Relaxed structures: amorphous P0.8In0.2O2.3 on GaN

The learned potential PET-MAD made the insulator by melting and quenching. DFT then relaxed each cell, the stacks only partly.

A periodic stack with two interfaces, and hydrogen caps where the channel is cut (Ga120H18In7N120O92P29), relaxed in r2SCAN:
386
Lattice="9.5674 5.5237 0 -9.5674 5.5237 0 0 0 49.8594" pbc="T T T"
Ga 1.61 2.67 0.014
Ga 3.206 5.527 0.011
Ga 9.562 5.523 0.041
Ga -4.767 2.766 0.122
Ga -1.549 2.763 0.07
Ga -3.176 5.526 0.075
Ga 6.414 5.515 0.053
N 1.575 4.576 0.506
N 0.008 7.361 0.505
N -3.157 1.844 0.646
N -7.933 4.602 0.563
N 4.789 4.578 0.593
N 0.013 1.819 0.705
N -4.773 4.598 0.691
N -1.59 4.606 0.673
N 3.193 7.347 0.718
N -6.345 7.354 0.675
N -3.128 7.383 0.658
N -1.579 10.114 0.728
Ga 1.586 4.598 2.543
Ga -0.005 7.367 2.532
Ga -3.181 1.841 2.603
Ga 0.002 1.835 2.619
Ga -7.962 4.605 2.556
Ga -4.786 4.608 2.611
Ga -1.595 4.607 2.604
Ga 4.785 4.595 2.574
Ga -6.371 7.361 2.596
Ga -3.176 7.375 2.588
Ga 3.185 7.364 2.626
Ga -1.591 10.12 2.62
N 0 0 3.237
N -4.784 2.762 3.237
N -1.595 2.762 3.237
N 1.595 2.762 3.237
N 4.784 2.762 3.237
N -6.378 5.524 3.237
N -3.189 5.524 3.237
N 0 5.524 3.237
N 3.189 5.524 3.237
N 6.378 5.524 3.237
N -1.595 8.286 3.237
N 1.595 8.286 3.237
Ga 0 0 5.194
Ga -4.784 2.762 5.194
Ga -1.595 2.762 5.194
Ga 1.595 2.762 5.194
Ga 4.784 2.762 5.194
Ga -6.378 5.524 5.194
Ga -3.189 5.524 5.194
Ga 0 5.524 5.194
Ga 3.189 5.524 5.194
Ga 6.378 5.524 5.194
Ga -1.595 8.286 5.194
Ga 1.595 8.286 5.194
N -3.189 1.841 5.835
N 0 1.841 5.835
N 3.189 1.841 5.835
N -7.973 4.603 5.835
N -4.784 4.603 5.835
N -1.595 4.603 5.835
N 1.595 4.603 5.835
N 4.784 4.603 5.835
N 7.973 4.603 5.835
N -3.189 7.365 5.835
N 0 7.365 5.835
N 3.189 7.365 5.835
Ga -3.189 1.841 7.792
Ga 0 1.841 7.792
Ga 3.189 1.841 7.792
Ga -7.973 4.603 7.792
Ga -4.784 4.603 7.792
Ga -1.595 4.603 7.792
Ga 1.595 4.603 7.792
Ga 4.784 4.603 7.792
Ga 7.973 4.603 7.792
Ga -3.189 7.365 7.792
Ga 0 7.365 7.792
Ga 3.189 7.365 7.792
N 0 0 8.432
N -4.784 2.762 8.432
N -1.595 2.762 8.432
N 1.595 2.762 8.432
N 4.784 2.762 8.432
N -6.378 5.524 8.432
N -3.189 5.524 8.432
N 0 5.524 8.432
N 3.189 5.524 8.432
N 6.378 5.524 8.432
N -1.595 8.286 8.432
N 1.595 8.286 8.432
Ga 0 0 10.389
Ga -4.784 2.762 10.389
Ga -1.595 2.762 10.389
Ga 1.595 2.762 10.389
Ga 4.784 2.762 10.389
Ga -6.378 5.524 10.389
Ga -3.189 5.524 10.389
Ga 0 5.524 10.389
Ga 3.189 5.524 10.389
Ga 6.378 5.524 10.389
Ga -1.595 8.286 10.389
Ga 1.595 8.286 10.389
N -3.189 1.841 11.029
N 0 1.841 11.029
N 3.189 1.841 11.029
N -7.973 4.603 11.029
N -4.784 4.603 11.029
N -1.595 4.603 11.029
N 1.595 4.603 11.029
N 4.784 4.603 11.029
N 7.973 4.603 11.029
N -3.189 7.365 11.029
N 0 7.365 11.029
N 3.189 7.365 11.029
H -3.189 1.841 12.049
H 0 1.841 12.049
H 3.189 1.841 12.049
H -7.973 4.603 12.049
H -1.595 4.603 12.049
H 4.784 4.603 12.049
H -3.189 7.365 12.049
H 0 7.365 12.049
H 3.189 7.365 12.049
H -3.189 1.841 16.009
H 0 1.841 16.009
H 3.189 1.841 16.009
H -7.973 4.603 16.009
H -1.595 4.603 16.009
H 4.784 4.603 16.009
H -3.189 7.365 16.009
H 0 7.365 16.009
H 3.189 7.365 16.009
N -3.189 1.841 17.029
N 0 1.841 17.029
N 3.189 1.841 17.029
N -7.973 4.603 17.029
N -4.784 4.603 17.029
N -1.595 4.603 17.029
N 1.595 4.603 17.029
N 4.784 4.603 17.029
N 7.973 4.603 17.029
N -3.189 7.365 17.029
N 0 7.365 17.029
N 3.189 7.365 17.029
Ga 0 0 17.669
Ga -4.784 2.762 17.669
Ga -1.595 2.762 17.669
Ga 1.595 2.762 17.669
Ga 4.784 2.762 17.669
Ga -6.378 5.524 17.669
Ga -3.189 5.524 17.669
Ga 0 5.524 17.669
Ga 3.189 5.524 17.669
Ga 6.378 5.524 17.669
Ga -1.595 8.286 17.669
Ga 1.595 8.286 17.669
N 0 0 19.626
N -4.784 2.762 19.626
N -1.595 2.762 19.626
N 1.595 2.762 19.626
N 4.784 2.762 19.626
N -6.378 5.524 19.626
N -3.189 5.524 19.626
N 0 5.524 19.626
N 3.189 5.524 19.626
N 6.378 5.524 19.626
N -1.595 8.286 19.626
N 1.595 8.286 19.626
Ga -3.189 1.841 20.266
Ga 0 1.841 20.266
Ga 3.189 1.841 20.266
Ga -7.973 4.603 20.266
Ga -4.784 4.603 20.266
Ga -1.595 4.603 20.266
Ga 1.595 4.603 20.266
Ga 4.784 4.603 20.266
Ga 7.973 4.603 20.266
Ga -3.189 7.365 20.266
Ga 0 7.365 20.266
Ga 3.189 7.365 20.266
N -3.189 1.841 22.223
N 0 1.841 22.223
N 3.189 1.841 22.223
N -7.973 4.603 22.223
N -4.784 4.603 22.223
N -1.595 4.603 22.223
N 1.595 4.603 22.223
N 4.784 4.603 22.223
N 7.973 4.603 22.223
N -3.189 7.365 22.223
N 0 7.365 22.223
N 3.189 7.365 22.223
Ga 0 0 22.863
Ga -4.784 2.762 22.863
Ga -1.595 2.762 22.863
Ga 1.595 2.762 22.863
Ga 4.784 2.762 22.863
Ga -6.378 5.524 22.863
Ga -3.189 5.524 22.863
Ga 0 5.524 22.863
Ga 3.189 5.524 22.863
Ga 6.378 5.524 22.863
Ga -1.595 8.286 22.863
Ga 1.595 8.286 22.863
N 0 0 24.82
N -4.784 2.762 24.82
N -1.595 2.762 24.82
N 1.595 2.762 24.82
N 4.784 2.762 24.82
N -6.378 5.524 24.82
N -3.189 5.524 24.82
N 0 5.524 24.82
N 3.189 5.524 24.82
N 6.378 5.524 24.82
N -1.595 8.286 24.82
N 1.595 8.286 24.82
Ga 0.006 1.842 25.411
Ga -3.2 1.85 25.443
Ga -1.591 4.608 25.428
Ga -0.004 7.364 25.445
Ga -1.588 10.126 25.445
Ga 3.191 1.844 25.506
Ga -7.96 4.616 25.498
Ga -4.8 4.59 25.456
Ga 1.577 4.611 25.489
Ga 4.78 4.602 25.46
Ga -3.2 7.371 25.498
Ga 3.201 7.366 25.488
N 0.006 1.85 27.314
N -3.207 1.868 27.374
N -4.83 4.554 27.373
N -1.596 4.606 27.359
N 4.785 4.628 27.392
N -0.022 7.392 27.375
N -1.572 10.137 27.397
N 3.169 1.875 27.48
N -7.944 4.641 27.501
N 1.512 4.65 27.474
N -3.219 7.361 27.491
N 3.193 7.367 27.461
Ga -1.6 2.765 27.894
Ga 6.396 5.542 27.95
Ga 0.003 0.039 28.008
Ga 1.554 2.79 28.031
Ga -3.211 5.44 27.961
Ga 3.17 5.517 28.049
Ga -1.593 8.322 28.048
Ga 1.574 8.281 27.985
Ga -0.106 5.598 28.107
Ga 4.754 2.805 28.177
Ga -6.291 5.531 28.198
Ga 4.788 8.279 28.175
O -1.336 2.613 29.722
O -3.524 4.638 29.672
O 0.054 0.456 29.846
O 6.782 5.642 29.779
O -0.92 5.931 29.807
O -5.473 6.252 29.812
O 1.306 7.999 29.844
O 1.18 2.692 29.892
O 4.729 3.474 29.913
O -6.25 3.886 29.864
O 3.02 5.297 29.865
O 5.096 7.493 29.92
O -1.37 8.397 29.916
P -0.083 1.923 30.27
O -3.221 6.94 30.28
P -4.218 5.719 30.524
P -1.647 7.045 30.587
P 5.879 6.454 30.686
P 2.303 8.732 30.709
P 3.855 4.379 30.808
O 4.935 5.491 31.45
O 1.553 9.76 31.661
O -0.338 1.927 31.83
O 2.947 7.731 31.763
O 3.167 3.787 31.939
O 6.699 7.098 31.856
O -4.293 5.413 31.991
O -1.58 6.959 32.078
O 0.925 6.194 32.188
O -1.899 3.841 32.408
P -1.691 2.376 32.59
P 1.948 6.994 32.802
P 0.846 9.642 33.101
O -0.595 9.694 33.115
In -2.591 5.616 33.381
O 2.9 6.195 33.732
O 1.501 8.279 33.665
O -7.975 5.281 33.85
O -1.595 1.831 33.963
O 5.061 4.995 34.452
O 4.763 7.555 34.475
O -0.959 5.882 34.639
O -4.088 6.501 34.645
P 4.169 6.093 34.683
O -5.427 4.369 34.881
O -3.053 3.739 35.115
O 0.737 1.798 35.18
P -8.056 6.06 35.277
O -6.527 6.549 35.319
P -4.432 3.238 35.424
P -5.129 5.844 35.49
In -1.14 2.617 35.933
O 1.097 5.693 36.073
P -0.572 5.866 36.105
O 3.491 6.096 36.113
O -8.381 5.062 36.33
O 1.862 8.064 36.516
P 2.142 6.622 36.746
O 6.96 6.758 36.685
O -4.806 2.883 36.82
O -0.967 4.548 36.763
O -0.831 7.149 36.842
O -4.829 5.685 36.948
In 0.146 9.081 37.58
O -0.498 1.62 37.822
O 8.049 4.74 37.753
P 7.836 6.246 37.828
O 2.347 6.279 38.242
In -4.998 4.17 38.47
O -3.286 3.332 39.233
O 0.613 7.841 39.16
O 3.064 8.512 39.231
O 7.087 6.448 39.252
O 0.828 10.466 39.334
P 2.032 7.421 39.439
O 2.01 1.672 39.594
O -5.31 5.849 39.609
P -2.981 2.152 40.123
P -8.455 6.023 40.275
P -6.221 6.707 40.407
O 2.179 6.659 40.708
O 4.068 2.348 40.978
O -1.776 2.642 41.005
O 5.481 7.168 40.972
O -0.103 0.894 41.119
O -7.215 5.79 41.307
O 3.71 4.651 41.783
In 3.757 6.676 42.048
P -0.651 2.175 42.059
O 0.397 3.165 42.205
P 4.302 3.388 42.373
O 3.269 8.689 42.515
O 5.724 3.305 42.684
O -4.964 5.354 42.971
O -1.359 1.533 43.229
O 3.296 2.727 43.314
P -5.801 4.203 43.502
O 4.441 6.429 43.989
O -6.848 4.817 44.432
O -4.758 3.373 44.477
In -5.83 6.716 44.565
P 4.78 7.444 45.038
In -1.475 1.581 45.349
O 6.053 7.218 45.781
O 0.515 1.459 45.919
O -1.377 3.796 45.87
O 7.952 5.052 46.016
O -4.437 6.305 46.02
O 3.52 7.418 46.043
O 2.824 2.378 46.056
P 1.495 2.283 46.724
O 0.908 3.768 46.88
P -0.654 4.013 47.171
P 7.947 4.762 47.497
P -4.587 6.345 47.517
P 3.376 7.382 47.603
O -0.569 5.356 47.914
O -1.65 8.786 47.938
O -5.853 5.577 48.008
O 3.321 5.908 48.037
O 2.071 8.093 47.989
O -1.155 2.9 48.13
O 9.234 5.378 48.116
O 6.691 5.46 48.112
O -3.344 5.634 48.116
O -4.658 7.801 48.065
O 4.607 8.104 48.15
O 1.621 1.865 48.204
Ga -0.057 5.508 49.744
Ga -6.33 5.539 49.798
Ga -1.599 8.343 49.767
Ga 1.643 8.275 49.824
Ga -4.747 8.238 49.853

A periodic stack with two interfaces, and hydrogen caps where the channel is cut (Ga120H18In7N120O92P29), relaxed in r2SCAN:
386
Lattice="9.5674 5.5237 0 -9.5674 5.5237 0 0 0 48.1317" pbc="T T T"
Ga 0.032 5.523 0.024
Ga 6.376 5.513 -0.004
Ga 1.549 2.721 0.136
Ga 3.158 5.555 0.064
Ga -1.632 8.271 0.133
Ga 1.568 8.292 0.054
Ga 4.744 8.266 0.153
N -0.066 1.828 0.644
N -7.948 4.637 0.595
N -4.774 4.605 0.65
N -1.566 4.61 0.585
N 4.762 4.609 0.573
N -3.268 7.394 0.612
N 1.602 4.58 0.676
N 7.958 4.616 0.665
N -6.392 7.331 0.653
N -0.009 7.344 0.696
N 6.356 7.337 0.653
N 3.138 7.379 0.709
Ga -3.179 1.837 2.594
Ga -0.02 1.836 2.587
Ga -7.965 4.616 2.57
Ga -4.782 4.614 2.595
Ga -1.592 4.601 2.557
Ga 1.592 4.603 2.618
Ga 4.787 4.599 2.571
Ga 7.973 4.612 2.603
Ga -6.371 7.356 2.597
Ga -3.208 7.368 2.573
Ga 0.002 7.357 2.623
Ga 3.179 7.369 2.637
N 0 0 3.237
N -4.784 2.762 3.237
N -1.595 2.762 3.237
N 1.595 2.762 3.237
N 4.784 2.762 3.237
N -6.378 5.524 3.237
N -3.189 5.524 3.237
N 0 5.524 3.237
N 3.189 5.524 3.237
N 6.378 5.524 3.237
N -1.595 8.286 3.237
N 1.595 8.286 3.237
Ga 0 0 5.194
Ga -4.784 2.762 5.194
Ga -1.595 2.762 5.194
Ga 1.595 2.762 5.194
Ga 4.784 2.762 5.194
Ga -6.378 5.524 5.194
Ga -3.189 5.524 5.194
Ga 0 5.524 5.194
Ga 3.189 5.524 5.194
Ga 6.378 5.524 5.194
Ga -1.595 8.286 5.194
Ga 1.595 8.286 5.194
N -3.189 1.841 5.835
N 0 1.841 5.835
N 3.189 1.841 5.835
N -7.973 4.603 5.835
N -4.784 4.603 5.835
N -1.595 4.603 5.835
N 1.595 4.603 5.835
N 4.784 4.603 5.835
N 7.973 4.603 5.835
N -3.189 7.365 5.835
N 0 7.365 5.835
N 3.189 7.365 5.835
Ga -3.189 1.841 7.792
Ga 0 1.841 7.792
Ga 3.189 1.841 7.792
Ga -7.973 4.603 7.792
Ga -4.784 4.603 7.792
Ga -1.595 4.603 7.792
Ga 1.595 4.603 7.792
Ga 4.784 4.603 7.792
Ga 7.973 4.603 7.792
Ga -3.189 7.365 7.792
Ga 0 7.365 7.792
Ga 3.189 7.365 7.792
N 0 0 8.432
N -4.784 2.762 8.432
N -1.595 2.762 8.432
N 1.595 2.762 8.432
N 4.784 2.762 8.432
N -6.378 5.524 8.432
N -3.189 5.524 8.432
N 0 5.524 8.432
N 3.189 5.524 8.432
N 6.378 5.524 8.432
N -1.595 8.286 8.432
N 1.595 8.286 8.432
Ga 0 0 10.389
Ga -4.784 2.762 10.389
Ga -1.595 2.762 10.389
Ga 1.595 2.762 10.389
Ga 4.784 2.762 10.389
Ga -6.378 5.524 10.389
Ga -3.189 5.524 10.389
Ga 0 5.524 10.389
Ga 3.189 5.524 10.389
Ga 6.378 5.524 10.389
Ga -1.595 8.286 10.389
Ga 1.595 8.286 10.389
N -3.189 1.841 11.029
N 0 1.841 11.029
N 3.189 1.841 11.029
N -7.973 4.603 11.029
N -4.784 4.603 11.029
N -1.595 4.603 11.029
N 1.595 4.603 11.029
N 4.784 4.603 11.029
N 7.973 4.603 11.029
N -3.189 7.365 11.029
N 0 7.365 11.029
N 3.189 7.365 11.029
H -3.189 1.841 12.049
H 0 1.841 12.049
H 3.189 1.841 12.049
H -7.973 4.603 12.049
H -1.595 4.603 12.049
H 4.784 4.603 12.049
H -3.189 7.365 12.049
H 0 7.365 12.049
H 3.189 7.365 12.049
H -3.189 1.841 16.009
H 0 1.841 16.009
H 3.189 1.841 16.009
H -7.973 4.603 16.009
H -1.595 4.603 16.009
H 4.784 4.603 16.009
H -3.189 7.365 16.009
H 0 7.365 16.009
H 3.189 7.365 16.009
N -3.189 1.841 17.029
N 0 1.841 17.029
N 3.189 1.841 17.029
N -7.973 4.603 17.029
N -4.784 4.603 17.029
N -1.595 4.603 17.029
N 1.595 4.603 17.029
N 4.784 4.603 17.029
N 7.973 4.603 17.029
N -3.189 7.365 17.029
N 0 7.365 17.029
N 3.189 7.365 17.029
Ga 0 0 17.669
Ga -4.784 2.762 17.669
Ga -1.595 2.762 17.669
Ga 1.595 2.762 17.669
Ga 4.784 2.762 17.669
Ga -6.378 5.524 17.669
Ga -3.189 5.524 17.669
Ga 0 5.524 17.669
Ga 3.189 5.524 17.669
Ga 6.378 5.524 17.669
Ga -1.595 8.286 17.669
Ga 1.595 8.286 17.669
N 0 0 19.626
N -4.784 2.762 19.626
N -1.595 2.762 19.626
N 1.595 2.762 19.626
N 4.784 2.762 19.626
N -6.378 5.524 19.626
N -3.189 5.524 19.626
N 0 5.524 19.626
N 3.189 5.524 19.626
N 6.378 5.524 19.626
N -1.595 8.286 19.626
N 1.595 8.286 19.626
Ga -3.189 1.841 20.266
Ga 0 1.841 20.266
Ga 3.189 1.841 20.266
Ga -7.973 4.603 20.266
Ga -4.784 4.603 20.266
Ga -1.595 4.603 20.266
Ga 1.595 4.603 20.266
Ga 4.784 4.603 20.266
Ga 7.973 4.603 20.266
Ga -3.189 7.365 20.266
Ga 0 7.365 20.266
Ga 3.189 7.365 20.266
N -3.189 1.841 22.223
N 0 1.841 22.223
N 3.189 1.841 22.223
N -7.973 4.603 22.223
N -4.784 4.603 22.223
N -1.595 4.603 22.223
N 1.595 4.603 22.223
N 4.784 4.603 22.223
N 7.973 4.603 22.223
N -3.189 7.365 22.223
N 0 7.365 22.223
N 3.189 7.365 22.223
Ga 0 0 22.863
Ga -4.784 2.762 22.863
Ga -1.595 2.762 22.863
Ga 1.595 2.762 22.863
Ga 4.784 2.762 22.863
Ga -6.378 5.524 22.863
Ga -3.189 5.524 22.863
Ga 0 5.524 22.863
Ga 3.189 5.524 22.863
Ga 6.378 5.524 22.863
Ga -1.595 8.286 22.863
Ga 1.595 8.286 22.863
N 0 0 24.82
N -4.784 2.762 24.82
N -1.595 2.762 24.82
N 1.595 2.762 24.82
N 4.784 2.762 24.82
N -6.378 5.524 24.82
N -3.189 5.524 24.82
N 0 5.524 24.82
N 3.189 5.524 24.82
N 6.378 5.524 24.82
N -1.595 8.286 24.82
N 1.595 8.286 24.82
Ga 1.592 4.598 25.432
Ga -3.184 1.841 25.458
Ga 0.002 1.849 25.455
Ga -4.793 4.597 25.453
Ga -1.589 4.607 25.471
Ga 4.793 4.602 25.465
Ga 7.957 4.602 25.458
Ga -6.37 7.368 25.453
Ga -3.178 7.37 25.476
Ga 0.012 7.372 25.526
Ga 3.176 7.375 25.497
Ga 1.597 10.114 25.479
N 1.595 4.574 27.342
N -3.154 1.862 27.388
N 0.014 1.878 27.41
N -4.815 4.584 27.393
N -1.59 4.619 27.436
N 4.825 4.593 27.413
N 7.929 4.612 27.389
N -6.331 7.378 27.393
N -3.145 7.365 27.444
N 1.589 10.111 27.407
N 0.011 7.355 27.52
N 3.176 7.359 27.455
Ga -0.014 0.025 27.935
Ga -1.586 2.776 28.043
Ga 1.638 2.763 28.017
Ga -6.401 5.523 27.988
Ga -3.218 5.509 28
Ga 3.213 5.48 27.968
Ga 4.797 8.265 28.029
Ga 0.028 5.482 28.062
Ga 6.375 5.571 28.104
Ga -4.745 8.288 28.054
Ga -1.58 8.321 28.098
Ga 1.595 8.227 28.349
O 2.987 4.848 29.722
O 9.027 5.596 29.74
O -3.574 5.301 29.764
O -6.521 5.767 29.845
O 4.913 8.075 29.835
O 1.784 2.431 29.862
O -1.49 2.971 29.877
O 0.43 5.124 29.877
O 6.058 5.844 29.903
O -4.446 8.137 29.865
O 1.088 9.284 29.873
O 1.954 7.069 29.996
O -1.365 8.714 29.975
P 1.819 5.622 30.349
P -0.273 9.728 30.339
P -7.103 6.881 30.68
P 5.341 6.918 30.775
P -1.837 3.05 31.345
P -3.713 5.208 31.279
P -4.487 8 31.387
O 1.331 0.869 31.636
O -3.015 2.073 31.661
O -2.303 4.528 31.701
O 4.355 6.452 31.737
O -6.026 7.448 31.655
O -3.569 6.731 31.761
O -4.838 4.536 31.901
O 1.872 5.229 31.893
O -0.207 9.948 31.908
O -0.719 2.708 32.275
O 5.377 3.59 32.255
P -8.681 5.302 32.702
O -7.47 4.529 33.046
O 1.927 7.386 33.196
P 1.791 5.922 33.292
O 0.17 0.45 33.813
O 0.411 5.463 33.816
O 2.9 5.252 34.192
In -0.87 2.138 34.331
O -1.607 4.162 34.618
In 2.371 8.832 34.715
P -0.244 4.639 35.094
O 0.619 3.374 35.238
O 7.251 6.625 35.341
O 0.444 8.925 35.28
O -5.675 4.56 35.439
O 4.941 5.885 35.473
P 3.373 5.753 35.665
O -3.993 2.826 35.816
O 2.846 7.133 35.907
O -0.228 5.64 36.205
P 6.027 6.856 36.162
P -4.564 4.2 36.395
O 2.97 4.7 36.625
O -3.532 5.218 36.68
P -0.16 9.225 36.666
O -1.255 8.203 36.954
O -0.436 10.635 36.952
In -1.721 6.274 37.579
O 5.996 6.66 37.626
O 1.159 8.739 37.621
O -5.323 3.742 37.719
O 5.016 3.459 37.887
In 2.952 3.215 38.176
O 0.9 3.47 38.461
O -1.437 4.443 38.504
O -6.184 6.772 38.864
O -2.859 7.394 38.94
P -3.459 8.781 38.944
O 7.056 4.423 39.086
O 0.657 6.809 39.104
P 1.274 8.23 39.083
O -1.115 2.071 39.242
P -5.449 3.308 39.217
P -0.492 3.45 39.181
O 2.901 7.843 39.176
In 6.774 6.443 39.675
O -4.221 2.747 39.798
O 3.055 4.41 40.016
O -6.031 4.537 39.959
O 0.929 9.163 40.147
P -6.049 6.124 40.233
O 5.257 3.279 40.348
In 1.208 5.385 40.469
O -0.191 3.967 40.637
O 5.028 5.763 40.82
P 4.362 4.435 40.92
O -4.778 6.349 41.054
O -7.192 6.491 41.19
O 7.628 6.142 41.676
O 2.129 6.413 41.962
O -0.712 8.014 42.087
O 3.97 3.919 42.304
In -5.821 7.377 42.596
O 0.067 10.49 42.634
P -0.924 0.728 42.749
P 0.094 8.948 42.839
O 1.652 8.658 42.988
O -0.183 1.92 43.122
P 2.396 7.245 43.177
O 3.741 7.444 43.684
O 7.809 5.737 44.173
O -4.597 6.672 44.168
O 2.544 1.966 44.294
O 1.418 6.552 44.331
O -0.332 8.834 44.389
O -4.301 4.343 44.741
O -3.216 2.088 44.75
O 2.077 4.267 44.831
P -4.639 5.819 45.376
P 7.287 6.465 45.409
P 2.544 2.864 45.474
P 1.654 5.605 45.525
P -3.875 3.173 45.656
P -0.108 9.002 45.894
O 6.399 5.526 46.23
O -5.939 5.614 46.192
O -1.314 1.654 46.333
O 3.86 3.099 46.258
O 0.341 5.452 46.282
O -3.529 6.211 46.348
O 1.191 8.316 46.349
O -0.018 10.474 46.299
O 2.813 5.99 46.419
O 4.519 8.137 46.428
O 1.433 2.483 46.451
O -1.362 8.327 46.452
O -2.838 3.71 46.637
Ga -1.666 2.732 47.977
Ga 4.668 2.776 48.027
Ga -6.332 5.522 48.072
Ga -3.186 5.502 48.061
Ga 9.543 5.531 48.093
